Relaxed structures from a DFT study of interstitial Zr in ZrO2 (P21/c)

They can include metastable forms and reference structures, such as a clean host or a free molecule. Learned potentials proposed many of the starting structures, and made any amorphous part.

A periodic cell (O96Zr49, charge +4), relaxed in HSE06:
145
Lattice="-4.2653 -10.3944 -5.2491 4.2653 -10.3944 5.2491 -11.1837 5.1972 5.2491" pbc="T T T"
Zr -3.365 -10.191 -3.753
O -4.9 -9.073 -2.766
O -4.447 -11.735 -2.521
O -4.492 -6.55 -2.51
O -2.589 -9.526 -1.851
O -2.577 -14.67 -1.847
O -7.732 -9.483 -1.819
O -2.636 -4.351 -1.778
Zr -6.029 -10.625 -1.557
Zr -6.068 -5.384 -1.526
Zr -3.724 -8.02 -1.15
Zr -3.816 -13.214 -1.102
Zr -8.944 -8.031 -1.116
O -2.124 -17.311 -0.783
O -7.25 -12.077 -0.79
O -12.312 -6.909 -0.782
O -7.189 -6.918 -0.766
O -2.039 -6.949 -0.809
O -2.081 -12.127 -0.744
O -5.326 -9.113 -0.162
O -0.234 -19.548 -0.129
O -5.389 -14.326 -0.125
O -10.452 -9.199 -0.112
O -0.229 -9.172 -0.097
O -10.532 -3.973 -0.132
O -5.382 -3.923 -0.082
O -0.213 -3.932 -0.127
O -0.364 -14.438 0.012
O -4.917 -11.646 0.106
O -4.785 -6.413 0.056
O 0.162 -11.71 0.262
O -9.879 -6.645 0.468
O -3.117 -13.879 0.826
O -8.107 -8.715 0.828
O -3.068 -8.669 0.798
O -13.336 -3.514 0.765
O -8.197 -3.456 0.772
O -3.037 -3.444 0.812
Zr -6.162 -7.58 0.948
Zr -1.364 -18.003 1.109
Zr -6.479 -12.78 1.076
Zr -11.747 -7.61 1.097
Zr -1.346 -7.581 1.12
Zr -6.461 -2.364 1.102
Zr -1.315 -2.373 1.09
Zr -11.678 -2.337 1.091
Zr -1.475 -12.784 1.233
Zr -4.272 -15.397 1.542
Zr -9.462 -10.391 1.496
Zr -4.248 -10.182 1.535
Zr 0.868 -4.998 1.53
Zr -4.195 -4.934 1.533
Zr -9.444 -4.781 1.503
Zr -4.246 0.215 1.542
Zr 0.841 -15.479 1.64
Zr 0.887 -10.17 1.585
O -2.546 -16.483 1.842
O -7.711 -11.292 1.844
O -7.619 -6.102 1.794
O -2.506 -6.066 1.819
O -7.685 -0.883 1.817
O -2.519 -0.885 1.833
O -2.573 -11.263 1.871
O -12.801 -6.1 1.862
Zr -8.805 -7.587 2.307
O -5.83 -14.241 2.5
O -0.688 -9.054 2.537
O -5.825 -9.021 2.474
O -10.819 -8.95 2.507
O -5.821 -3.861 2.524
O -0.658 -3.862 2.505
O -10.985 -3.83 2.506
O -5.809 1.345 2.517
O -0.69 -14.257 2.567
O -10.526 -11.71 2.737
O -5.381 -11.705 2.735
O -5.317 -6.507 2.693
O -10.516 -1.314 2.737
O -5.386 -16.911 2.832
O -0.25 -11.72 2.805
O -0.2 -6.529 2.765
O -5.361 -1.327 2.751
O -10.448 -6.503 2.929
O -8.656 -14.669 3.382
O -3.507 -14.697 3.43
O -3.52 -9.505 3.43
O 1.662 -9.502 3.414
O -8.617 -9.364 3.37
O -8.609 -4.273 3.372
O -3.48 -4.298 3.419
O -8.632 0.91 3.393
Zr -6.993 -15.756 3.658
Zr -12.16 -10.683 3.733
Zr -6.929 -10.604 3.725
Zr -1.779 -5.418 3.737
Zr -6.868 -5.344 3.725
Zr -12.072 -0.213 3.743
Zr -6.947 -0.225 3.709
Zr -1.793 -10.591 3.773
Zr -12.124 -5.415 3.775
Zr -4.688 -13.183 4.125
Zr -4.678 -8.003 4.139
Zr -4.668 -2.808 4.141
Zr -9.841 2.374 4.12
Zr -9.869 -13.209 4.168
Zr 0.461 -13.199 4.176
Zr 0.422 -8.027 4.168
Zr -9.863 -2.804 4.159
O -8.165 -6.977 4.273
O 2.192 -12.105 4.44
O -2.977 -12.105 4.45
O -8.178 -12.036 4.468
O -2.981 -6.906 4.453
O -8.165 -1.698 4.46
Zr -10.117 -8.059 4.606
O -6.278 -9.126 5.12
O -6.266 -3.935 5.129
O -1.133 -9.126 5.158
O -5.853 -6.447 5.33
O -10.908 3.922 5.343
O -10.966 -11.703 5.372
O -5.822 -11.669 5.352
O -0.652 -11.648 5.395
O -0.668 -6.475 5.403
O -10.949 -1.277 5.382
O -5.837 -1.342 5.352
O -3.96 -8.665 6.041
O 1.206 -8.7 6.04
O -9.1 -3.518 6.024
O -3.937 -3.476 6.031
O -9.08 1.657 5.999
O -9.095 -8.742 6.127
Zr -7.325 -7.59 6.35
Zr -7.433 -2.42 6.333
Zr -2.246 -7.588 6.361
Zr -5.127 -10.185 6.765
Zr -5.149 -4.953 6.751
O -8.573 -6.117 7.024
O -8.607 -11.312 7.117
O -3.432 -6.061 7.058
O -8.58 -0.902 7.095
O -6.71 -9.044 7.746
O -6.717 -3.855 7.748
O -6.228 -6.534 7.959
Zr -7.811 -5.424 8.954

A periodic cell (O96Zr49, charge +3, net moment 1 μB), relaxed in HSE06:
145
Lattice="-4.2653 -10.3944 -5.2491 4.2653 -10.3944 5.2491 -11.1837 5.1972 5.2491" pbc="T T T"
Zr -3.319 -10.138 -3.716
O -4.935 -9.058 -2.725
O -4.435 -11.712 -2.555
O -4.476 -6.525 -2.5
O -7.733 -9.469 -1.863
O -2.631 -14.703 -1.823
O -2.596 -9.499 -1.834
O -2.584 -4.291 -1.829
Zr -5.997 -10.557 -1.529
Zr -6.06 -5.422 -1.538
Zr -3.798 -13.206 -1.11
Zr -8.979 -7.995 -1.09
Zr -3.79 -8.012 -1.106
O -7.279 -12.172 -0.951
O -2.092 -17.303 -0.796
O -2.097 -12.105 -0.797
O -12.347 -6.942 -0.805
O -7.277 -6.89 -0.787
O -2.101 -6.888 -0.796
O -0.18 -3.917 -0.159
O -0.234 -19.519 -0.082
O -5.39 -14.331 -0.129
O -0.243 -14.325 -0.098
O -10.531 -9.151 -0.102
O -5.385 -9.136 -0.121
O -0.236 -9.136 -0.128
O -5.317 -4.001 -0.116
O -10.514 -3.929 -0.129
O -4.963 -11.653 0.08
O -10.067 -6.467 0.132
O -4.946 -6.538 0.103
O -4.733 -1.447 0.436
O -3.068 -13.871 0.787
O -8.219 -8.703 0.782
O -3.047 -8.694 0.772
O -2.95 -3.57 0.81
O -8.195 -3.533 0.751
O -13.339 -3.449 0.813
Zr -1.052 -2.385 0.956
Zr -1.316 -17.958 1.103
Zr -6.462 -12.796 1.098
Zr -1.357 -12.786 1.109
Zr -11.644 -7.581 1.115
Zr -6.542 -7.607 1.089
Zr -1.325 -7.594 1.074
Zr -11.617 -2.376 1.09
Zr -6.59 -2.399 1.102
Zr -4.246 -15.382 1.517
Zr 0.904 -15.375 1.537
Zr -4.268 -10.16 1.499
Zr 0.884 -10.199 1.539
Zr -4.285 -5.177 1.496
Zr -9.421 -4.995 1.531
Zr 0.906 -4.989 1.533
Zr -4.292 0.397 1.514
Zr -9.416 -10.17 1.571
O -2.537 -16.476 1.819
O -7.687 -11.3 1.776
O -2.549 -11.27 1.81
O -12.81 -6.071 1.819
O -7.69 -6.09 1.845
O -2.556 -6.137 1.845
O -2.47 -0.888 1.803
O -7.681 -0.912 1.864
Zr -3.689 -2.417 2.329
O -0.659 -14.25 2.513
O -5.825 -14.243 2.499
O -10.985 -9.055 2.532
O -5.83 -9.054 2.498
O -0.678 -9.053 2.5
O -10.958 -3.864 2.502
O -0.677 -3.832 2.475
O -5.674 -3.744 2.511
O -5.836 1.383 2.507
O -5.364 -16.898 2.741
O -5.349 -11.733 2.712
O -5.373 -6.515 2.739
O -0.218 -6.519 2.734
O -10.491 -1.341 2.729
O -10.541 -11.723 2.799
O -0.235 -11.721 2.824
O -10.499 -6.53 2.763
O -5.332 -1.249 2.881
O -3.481 -14.678 3.392
O -8.639 -9.503 3.415
O -3.502 -9.48 3.378
O 1.645 -9.505 3.431
O -8.612 -4.276 3.402
O -3.462 -4.243 3.379
O -8.627 0.88 3.394
O -8.676 -14.749 3.477
Zr -6.928 -15.803 3.74
Zr -6.93 -10.621 3.703
Zr -1.835 -10.568 3.662
Zr -6.984 -5.464 3.743
Zr -12.079 -5.421 3.733
Zr -1.78 -5.422 3.72
Zr -12.068 -0.232 3.696
Zr -12.089 -10.597 3.763
Zr -6.971 -0.216 3.774
Zr -4.692 -13.217 4.122
Zr 0.468 -13.236 4.142
Zr 0.463 -7.994 4.131
Zr -9.847 -2.82 4.147
Zr -9.768 2.376 4.102
Zr -9.84 -13.204 4.174
Zr -9.866 -8.025 4.165
Zr -4.714 -8.015 4.162
O -8.11 -12.109 4.438
O -2.906 -12.1 4.468
O 2.217 -12.119 4.478
O -8.149 -6.907 4.465
O -3.015 -6.867 4.467
Zr -4.929 -2.84 4.541
O -8.134 -1.72 4.5
O -6.27 -9.151 5.117
O -1.112 -9.18 5.119
O -5.767 -11.668 5.344
O -6.406 -4.045 5.258
O -10.838 3.973 5.311
O -10.952 -11.651 5.392
O -10.965 -6.476 5.4
O -5.805 -6.508 5.372
O -0.668 -6.478 5.358
O -10.955 -1.253 5.355
O -5.889 -1.282 5.494
O -9.09 -8.696 6.038
O -3.922 -8.718 6.013
O 1.217 -8.653 6.028
O -9.096 1.718 6.044
O -9.147 -3.483 6.074
O -3.946 -3.537 6.151
Zr -2.263 -7.538 6.345
Zr -7.391 -7.602 6.354
Zr -7.48 -2.394 6.458
Zr -5.139 -10.188 6.748
Zr -5.188 -5.058 6.866
O -8.555 -11.28 7.077
O -8.579 -6.09 7.091
O -3.456 -6.114 7.114
O -8.601 -0.878 7.116
O -6.678 -9.071 7.732
O -6.726 -3.862 7.819
O -6.26 -6.547 7.987
Zr -7.831 -5.39 8.972

A periodic cell (O96Zr49, charge +2), relaxed in HSE06:
145
Lattice="-4.2653 -10.3944 -5.2491 4.2653 -10.3944 5.2491 -11.1837 5.1972 5.2491" pbc="T T T"
Zr -3.338 -10.154 -3.719
O -4.928 -9.047 -2.723
O -4.434 -11.716 -2.538
O -4.471 -6.522 -2.508
O -2.575 -4.293 -1.866
O -2.636 -14.699 -1.829
O -7.741 -9.477 -1.83
O -2.592 -9.497 -1.84
Zr -6 -10.557 -1.533
Zr -6.056 -5.425 -1.538
Zr -3.809 -13.2 -1.114
Zr -8.978 -7.993 -1.087
Zr -3.789 -8.009 -1.107
O -7.26 -12.187 -0.943
O -2.088 -17.303 -0.803
O -2.094 -12.106 -0.801
O -12.348 -6.938 -0.805
O -7.272 -6.891 -0.79
O -2.1 -6.882 -0.791
O -0.169 -3.926 -0.166
O -0.237 -19.516 -0.086
O -5.386 -14.336 -0.121
O -0.239 -14.325 -0.108
O -10.529 -9.141 -0.102
O -5.38 -9.131 -0.12
O -0.228 -9.14 -0.13
O -5.35 -3.99 -0.127
O -10.506 -3.927 -0.129
O -4.957 -11.656 0.088
O -10.064 -6.459 0.131
O -4.941 -6.525 0.094
O -4.693 -1.473 0.418
O -2.917 -3.688 0.733
O -3.064 -13.871 0.786
O -8.219 -8.684 0.796
O -3.039 -8.705 0.765
O -13.342 -3.46 0.807
O -8.187 -3.517 0.762
Zr -1.138 -2.387 0.931
Zr -1.317 -17.957 1.101
Zr -6.475 -12.801 1.097
Zr -1.355 -12.785 1.102
Zr -11.641 -7.578 1.111
Zr -6.526 -7.598 1.091
Zr -1.323 -7.593 1.08
Zr -11.62 -2.382 1.088
Zr -6.547 -2.399 1.106
Zr -4.245 -15.377 1.518
Zr 0.91 -15.376 1.523
Zr -4.266 -10.165 1.496
Zr 0.892 -10.198 1.537
Zr -4.26 -5.143 1.496
Zr -9.407 -4.986 1.53
Zr 0.898 -4.978 1.53
Zr -4.263 0.357 1.536
Zr -9.41 -10.166 1.56
O -2.532 -16.468 1.815
O -7.678 -11.286 1.773
O -2.548 -11.275 1.808
O -12.814 -6.071 1.816
O -7.68 -6.079 1.836
O -2.426 -0.798 1.784
O -2.556 -6.176 1.879
O -7.675 -0.917 1.862
Zr -3.601 -2.461 2.328
O -0.658 -14.255 2.503
O -5.825 -14.243 2.502
O -10.98 -9.053 2.527
O -5.826 -9.061 2.495
O -0.672 -9.055 2.501
O -10.955 -3.863 2.499
O -5.664 -3.753 2.517
O -0.707 -3.833 2.48
O -5.829 1.384 2.517
O -5.359 -16.896 2.744
O -5.347 -11.735 2.72
O -5.372 -6.532 2.743
O -0.202 -6.523 2.74
O -10.493 -1.342 2.733
O -10.537 -11.724 2.786
O -0.234 -11.726 2.81
O -10.498 -6.528 2.758
O -5.312 -1.246 2.844
O -3.482 -14.677 3.395
O -8.639 -9.508 3.417
O -3.495 -9.484 3.376
O 1.648 -9.513 3.436
O -8.612 -4.281 3.406
O -3.468 -4.278 3.421
O -8.621 0.879 3.399
O -8.675 -14.752 3.476
Zr -6.926 -15.802 3.738
Zr -12.091 -10.598 3.749
Zr -6.926 -10.621 3.703
Zr -1.824 -10.571 3.662
Zr -6.963 -5.457 3.74
Zr -12.08 -5.419 3.727
Zr -1.775 -5.439 3.728
Zr -12.067 -0.23 3.697
Zr -6.945 -0.22 3.757
Zr 0.459 -13.258 4.133
Zr -4.681 -13.212 4.131
Zr 0.468 -8.003 4.141
Zr -9.84 -2.819 4.149
Zr -9.774 2.375 4.109
Zr -9.84 -13.207 4.171
Zr -9.858 -8.022 4.158
Zr -4.707 -8.017 4.158
O -8.107 -12.115 4.432
O 2.197 -12.128 4.445
O -2.895 -12.095 4.473
O -8.137 -6.908 4.456
O -3.003 -6.89 4.478
Zr -4.912 -2.837 4.48
O -8.13 -1.719 4.493
O -6.263 -9.151 5.115
O -1.1 -9.203 5.127
O -6.405 -4.044 5.248
O -5.769 -11.667 5.349
O -10.859 3.972 5.303
O -10.949 -11.652 5.379
O -10.958 -6.476 5.394
O -5.794 -6.508 5.372
O -0.664 -6.483 5.364
O -10.955 -1.256 5.36
O -5.877 -1.265 5.469
O -9.082 -8.695 6.027
O -3.918 -8.723 6.02
O 1.209 -8.63 6.043
O -9.089 1.719 6.045
O -9.14 -3.477 6.077
O -3.961 -3.516 6.162
Zr -7.381 -7.599 6.349
Zr -2.253 -7.552 6.355
Zr -7.461 -2.387 6.438
Zr -5.129 -10.191 6.756
Zr -5.179 -5.045 6.852
O -8.553 -11.287 7.069
O -8.571 -6.087 7.08
O -3.446 -6.111 7.108
O -8.597 -0.872 7.104
O -6.674 -9.071 7.729
O -6.725 -3.862 7.815
O -6.255 -6.547 7.981
Zr -7.82 -5.394 8.97

A periodic cell (O96Zr49, charge +4), relaxed in DD-r2SCAN (20.6% exact exchange):
145
Lattice="-4.2734 -10.3983 -5.2344 4.2734 -10.3983 5.2344 -11.1317 5.1992 5.2344" pbc="T T T"
Zr -3.368 -10.201 -3.743
O -4.9 -9.075 -2.757
O -4.435 -11.744 -2.521
O -4.483 -6.558 -2.509
O -2.599 -14.706 -1.816
O -2.611 -9.565 -1.816
O -7.73 -9.511 -1.801
O -2.653 -4.379 -1.748
Zr -6.014 -10.624 -1.555
Zr -6.054 -5.38 -1.523
Zr -3.714 -8.019 -1.153
Zr -3.81 -13.214 -1.099
Zr -8.921 -8.031 -1.117
O -2.096 -17.345 -0.807
O -2.054 -12.165 -0.767
O -7.212 -12.108 -0.812
O -2.011 -6.983 -0.834
O -12.266 -6.936 -0.798
O -7.155 -6.942 -0.785
O -5.311 -9.123 -0.163
O -0.238 -19.555 -0.124
O -5.379 -14.336 -0.119
O -10.432 -9.198 -0.1
O -0.235 -9.176 -0.09
O -10.511 -3.972 -0.123
O -5.373 -3.929 -0.079
O -0.22 -3.935 -0.122
O -0.371 -14.441 0.019
O -4.763 -6.413 0.046
O -4.893 -11.648 0.099
O 0.168 -11.708 0.253
O -9.843 -6.641 0.448
O -8.078 -8.716 0.823
O -3.083 -8.633 0.823
O -13.312 -3.489 0.789
O -8.186 -3.437 0.788
O -3.046 -3.415 0.833
O -3.13 -13.848 0.855
Zr -6.131 -7.587 0.94
Zr -1.352 -18.013 1.103
Zr -6.453 -12.791 1.073
Zr -11.705 -7.618 1.094
Zr -1.336 -7.589 1.116
Zr -6.435 -2.371 1.096
Zr -1.304 -2.38 1.086
Zr -11.636 -2.342 1.089
Zr -1.466 -12.79 1.231
Zr -4.255 -15.409 1.537
Zr -9.426 -10.395 1.488
Zr -4.23 -10.19 1.526
Zr 0.872 -5.006 1.526
Zr -4.175 -4.94 1.524
Zr -9.414 -4.788 1.5
Zr -4.227 0.21 1.535
Zr 0.847 -15.487 1.633
Zr 0.888 -10.179 1.581
O -2.511 -16.46 1.811
O -7.667 -11.278 1.821
O -2.528 -11.226 1.832
O -12.734 -6.077 1.835
O -7.584 -6.102 1.778
O -2.468 -6.038 1.787
O -7.635 -0.857 1.786
O -2.483 -0.858 1.802
Zr -8.758 -7.59 2.302
O -5.81 -14.244 2.501
O -0.683 -9.054 2.536
O -10.793 -8.96 2.515
O -5.809 -9.02 2.47
O -5.801 -3.86 2.518
O -0.654 -3.862 2.504
O -10.952 -3.834 2.508
O -5.789 1.347 2.517
O -0.681 -14.257 2.564
O -10.474 -11.722 2.724
O -5.346 -11.711 2.719
O -5.284 -6.51 2.678
O -10.465 -1.32 2.721
O -5.326 -1.33 2.736
O -5.35 -16.921 2.814
O -0.23 -11.725 2.79
O -0.18 -6.535 2.75
O -10.401 -6.512 2.908
O -8.633 -14.704 3.397
O -3.504 -14.733 3.444
O -3.521 -9.54 3.446
O 1.654 -9.53 3.426
O -8.587 -9.373 3.368
O -8.585 -4.296 3.378
O -3.476 -4.329 3.43
O -8.611 0.885 3.404
Zr -6.952 -15.763 3.655
Zr -12.103 -10.678 3.72
Zr -6.89 -10.603 3.711
Zr -1.756 -5.414 3.725
Zr -6.832 -5.341 3.716
Zr -12.021 -0.207 3.731
Zr -6.91 -0.22 3.697
Zr -1.773 -10.587 3.761
Zr -12.071 -5.414 3.766
Zr -4.659 -13.185 4.11
Zr -4.649 -8.001 4.126
Zr -9.819 -2.799 4.148
Zr -4.638 -2.805 4.127
Zr -9.797 2.379 4.107
Zr -9.823 -13.211 4.155
Zr 0.476 -13.198 4.162
Zr 0.439 -8.023 4.156
O -8.116 -6.99 4.256
O -8.121 -12.058 4.437
O -2.928 -12.141 4.405
O 2.223 -12.137 4.406
O -2.935 -6.936 4.417
O -8.104 -1.723 4.425
Zr -10.077 -8.064 4.586
O -6.247 -9.131 5.108
O -1.116 -9.132 5.149
O -6.233 -3.937 5.12
O -5.774 -11.67 5.328
O -5.807 -6.449 5.308
O -5.79 -1.336 5.328
O -10.85 3.928 5.321
O -10.903 -11.699 5.35
O -0.623 -11.651 5.372
O -0.637 -6.475 5.38
O -10.888 -1.274 5.36
O 1.209 -8.674 6.044
O -3.945 -8.639 6.046
O -9.068 -3.493 6.029
O -3.918 -3.455 6.034
O -9.052 1.686 6.006
O -9.061 -8.725 6.125
Zr -7.28 -7.596 6.331
Zr -2.212 -7.595 6.343
Zr -7.382 -2.425 6.315
Zr -5.087 -10.192 6.744
Zr -5.105 -4.961 6.733
O -8.508 -6.098 6.988
O -3.374 -6.04 7.02
O -8.534 -11.288 7.076
O -8.504 -0.871 7.051
O -6.668 -9.047 7.729
O -6.673 -3.857 7.73
O -6.173 -6.539 7.93
Zr -7.753 -5.421 8.93

A periodic cell (O96Zr49, charge +3, net moment 1 μB), relaxed in DD-r2SCAN (20.6% exact exchange):
145
Lattice="-4.2734 -10.3983 -5.2344 4.2734 -10.3983 5.2344 -11.1317 5.1992 5.2344" pbc="T T T"
Zr -3.322 -10.145 -3.709
O -4.938 -9.059 -2.715
O -4.426 -11.716 -2.554
O -4.464 -6.53 -2.5
O -2.654 -14.737 -1.793
O -7.731 -9.492 -1.84
O -2.615 -9.531 -1.807
O -2.597 -4.315 -1.811
Zr -5.983 -10.554 -1.522
Zr -6.046 -5.418 -1.534
Zr -3.792 -13.204 -1.106
Zr -8.958 -7.992 -1.086
Zr -3.782 -8.01 -1.105
O -7.249 -12.186 -0.947
O -2.067 -17.339 -0.823
O -2.073 -12.136 -0.818
O -12.291 -6.974 -0.829
O -7.24 -6.917 -0.806
O -2.078 -6.915 -0.816
O -0.181 -3.923 -0.157
O -0.239 -19.53 -0.078
O -5.382 -14.336 -0.123
O -0.248 -14.332 -0.091
O -10.508 -9.153 -0.094
O -5.374 -9.139 -0.114
O -0.241 -9.143 -0.121
O -5.311 -3.999 -0.107
O -10.492 -3.931 -0.121
O -4.937 -11.654 0.075
O -10.029 -6.464 0.125
O -4.921 -6.535 0.095
O -4.717 -1.438 0.416
O -3.076 -13.846 0.808
O -8.21 -8.678 0.804
O -3.05 -8.672 0.791
O -2.941 -3.567 0.808
O -8.191 -3.506 0.773
O -13.32 -3.419 0.835
Zr -1.039 -2.388 0.951
Zr -1.305 -17.97 1.099
Zr -6.438 -12.801 1.098
Zr -1.347 -12.795 1.107
Zr -11.604 -7.588 1.112
Zr -6.515 -7.614 1.087
Zr -1.314 -7.602 1.072
Zr -11.577 -2.382 1.087
Zr -6.564 -2.404 1.098
Zr -4.228 -15.39 1.512
Zr 0.909 -15.386 1.53
Zr -4.245 -10.169 1.497
Zr 0.887 -10.207 1.536
Zr -4.265 -5.181 1.488
Zr -9.388 -5.001 1.527
Zr 0.908 -4.993 1.526
Zr -4.277 0.391 1.512
Zr -9.384 -10.176 1.57
O -2.502 -16.456 1.789
O -7.643 -11.279 1.756
O -2.513 -11.25 1.789
O -7.635 -6.06 1.815
O -2.525 -6.118 1.822
O -12.744 -6.041 1.788
O -7.63 -0.884 1.837
O -2.455 -0.885 1.792
Zr -3.66 -2.422 2.331
O -0.654 -14.254 2.513
O -5.805 -14.248 2.499
O -10.951 -9.054 2.532
O -5.808 -9.057 2.496
O -0.673 -9.053 2.502
O -10.925 -3.863 2.502
O -5.657 -3.75 2.511
O -0.676 -3.828 2.473
O -5.818 1.382 2.509
O -5.329 -16.909 2.727
O -5.316 -11.74 2.699
O -10.45 -6.534 2.748
O -5.336 -6.525 2.727
O -0.197 -6.522 2.719
O -10.442 -1.345 2.716
O -10.493 -11.728 2.787
O -0.213 -11.728 2.807
O -5.3 -1.252 2.865
O -3.474 -14.708 3.404
O -8.618 -9.53 3.43
O -3.493 -9.512 3.396
O 1.634 -9.536 3.445
O -8.595 -4.305 3.418
O -3.447 -4.254 3.382
O -8.613 0.847 3.414
O -8.657 -14.782 3.494
Zr -6.892 -15.803 3.73
Zr -6.894 -10.619 3.695
Zr -1.808 -10.573 3.662
Zr -6.941 -5.456 3.73
Zr -12.027 -5.417 3.722
Zr -1.756 -5.417 3.709
Zr -12.015 -0.226 3.684
Zr -12.04 -10.593 3.753
Zr -6.933 -0.21 3.766
Zr -4.664 -13.217 4.11
Zr 0.484 -13.238 4.127
Zr 0.478 -7.992 4.118
Zr -9.803 -2.815 4.136
Zr -9.723 2.383 4.086
Zr -9.796 -13.201 4.161
Zr -9.821 -8.019 4.154
Zr -4.682 -8.014 4.151
O -8.05 -12.14 4.403
O -2.868 -12.13 4.437
O 2.242 -12.142 4.447
O -8.085 -6.933 4.427
O -2.971 -6.889 4.436
Zr -4.899 -2.835 4.531
O -8.069 -1.752 4.463
O -6.237 -9.153 5.109
O -1.099 -9.179 5.115
O -6.373 -4.044 5.247
O -5.723 -11.668 5.323
O -0.634 -6.476 5.336
O -10.894 -1.251 5.335
O -10.78 3.977 5.289
O -10.894 -11.653 5.369
O -10.905 -6.475 5.377
O -5.757 -6.502 5.352
O -5.849 -1.271 5.475
O -9.058 -8.67 6.042
O -3.905 -8.692 6.024
O 1.222 -8.635 6.031
O -9.121 -3.451 6.086
O -9.071 1.757 6.054
O -3.926 -3.513 6.158
Zr -7.342 -7.607 6.334
Zr -2.227 -7.544 6.328
Zr -7.435 -2.396 6.442
Zr -5.098 -10.197 6.73
Zr -5.146 -5.063 6.846
O -8.482 -11.256 7.032
O -8.508 -6.064 7.047
O -3.398 -6.087 7.073
O -8.523 -0.839 7.067
O -6.634 -9.071 7.714
O -6.681 -3.858 7.801
O -6.206 -6.553 7.959
Zr -7.773 -5.385 8.946

A periodic cell (O96Zr49, charge +2), relaxed in DD-r2SCAN (20.6% exact exchange):
145
Lattice="-4.2734 -10.3983 -5.2344 4.2734 -10.3983 5.2344 -11.1317 5.1992 5.2344" pbc="T T T"
Zr -3.347 -10.162 -3.71
O -4.935 -9.047 -2.709
O -4.433 -11.72 -2.536
O -4.462 -6.526 -2.505
O -2.59 -4.313 -1.85
O -2.666 -14.731 -1.799
O -7.745 -9.502 -1.8
O -2.614 -9.526 -1.811
Zr -5.99 -10.549 -1.521
Zr -6.048 -5.422 -1.533
Zr -3.81 -13.196 -1.108
Zr -8.961 -7.989 -1.08
Zr -3.784 -8.007 -1.103
O -7.229 -12.201 -0.931
O -2.069 -17.337 -0.826
O -2.078 -12.134 -0.819
O -12.296 -6.969 -0.826
O -7.238 -6.919 -0.807
O -2.083 -6.905 -0.806
O -0.177 -3.931 -0.161
O -0.247 -19.526 -0.081
O -5.382 -14.34 -0.111
O -0.249 -14.332 -0.101
O -10.51 -9.143 -0.093
O -5.373 -9.131 -0.109
O -0.238 -9.146 -0.12
O -5.35 -3.99 -0.118
O -10.488 -3.929 -0.118
O -4.935 -11.654 0.088
O -10.031 -6.456 0.126
O -4.921 -6.523 0.09
O -4.689 -1.454 0.384
O -2.92 -3.691 0.728
O -3.076 -13.847 0.808
O -8.215 -8.658 0.823
O -3.045 -8.685 0.786
O -8.183 -3.489 0.788
O -13.326 -3.432 0.83
Zr -1.137 -2.39 0.925
Zr -1.311 -17.969 1.099
Zr -6.454 -12.805 1.103
Zr -1.348 -12.793 1.1
Zr -11.605 -7.584 1.11
Zr -6.504 -7.607 1.092
Zr -1.316 -7.6 1.082
Zr -11.585 -2.388 1.088
Zr -6.519 -2.403 1.105
Zr -4.232 -15.385 1.516
Zr 0.91 -15.386 1.517
Zr -4.245 -10.174 1.5
Zr 0.89 -10.206 1.535
Zr -4.249 -5.153 1.49
Zr -9.377 -4.991 1.528
Zr 0.894 -4.981 1.525
Zr -4.25 0.349 1.535
Zr -9.384 -10.173 1.561
O -2.502 -16.448 1.788
O -7.637 -11.263 1.757
O -2.515 -11.256 1.792
O -7.63 -6.05 1.809
O -12.754 -6.043 1.788
O -7.625 -0.889 1.837
O -2.42 -0.784 1.778
O -2.533 -6.159 1.862
Zr -3.551 -2.474 2.345
O -0.658 -14.259 2.504
O -5.809 -14.248 2.506
O -10.951 -9.052 2.529
O -5.807 -9.065 2.498
O -0.671 -9.056 2.506
O -10.926 -3.862 2.502
O -5.647 -3.763 2.514
O -0.72 -3.827 2.481
O -5.814 1.381 2.522
O -5.328 -16.908 2.732
O -5.318 -11.742 2.711
O -10.453 -6.532 2.744
O -5.34 -6.543 2.732
O -0.187 -6.525 2.728
O -10.448 -1.345 2.723
O -10.495 -11.727 2.774
O -0.215 -11.733 2.791
O -5.276 -1.255 2.826
O -3.48 -14.708 3.409
O -8.623 -9.536 3.434
O -3.488 -9.517 3.399
O -8.598 -4.311 3.424
O -3.458 -4.294 3.435
O -8.608 0.847 3.422
O -8.66 -14.785 3.494
O 1.634 -9.542 3.451
Zr -6.894 -15.8 3.73
Zr -12.048 -10.593 3.74
Zr -6.894 -10.618 3.698
Zr -1.796 -10.579 3.668
Zr -6.926 -5.451 3.729
Zr -12.032 -5.414 3.717
Zr -1.755 -5.436 3.723
Zr -12.019 -0.223 3.686
Zr -6.91 -0.214 3.749
Zr 0.468 -13.261 4.118
Zr -4.656 -13.211 4.124
Zr -9.817 -8.016 4.148
Zr 0.478 -8.001 4.131
Zr -9.8 -2.814 4.141
Zr -9.733 2.382 4.097
Zr -9.8 -13.205 4.159
Zr -4.677 -8.018 4.15
O -8.052 -12.146 4.399
O -2.863 -12.125 4.444
O 2.216 -12.149 4.417
O -8.078 -6.935 4.42
O -2.962 -6.915 4.452
Zr -4.886 -2.831 4.471
O -8.07 -1.75 4.458
O -6.234 -9.154 5.11
O -1.09 -9.199 5.126
O -6.375 -4.043 5.237
O -5.73 -11.667 5.331
O -0.634 -6.48 5.345
O -10.898 -1.254 5.342
O -10.807 3.978 5.284
O -10.896 -11.654 5.358
O -10.903 -6.474 5.371
O -5.751 -6.502 5.353
O -5.84 -1.254 5.451
O -9.055 -8.669 6.032
O -3.905 -8.697 6.035
O 1.209 -8.61 6.049
O -9.116 -3.446 6.09
O -9.067 1.755 6.057
O -3.948 -3.487 6.173
Zr -7.336 -7.605 6.331
Zr -2.22 -7.559 6.341
Zr -7.419 -2.389 6.423
Zr -5.091 -10.201 6.741
Zr -5.139 -5.049 6.833
O -8.485 -11.265 7.026
O -8.504 -6.061 7.04
O -3.391 -6.083 7.068
O -8.528 -0.836 7.058
O -6.634 -9.071 7.714
O -6.684 -3.858 7.798
O -6.204 -6.552 7.956
Zr -7.766 -5.389 8.946
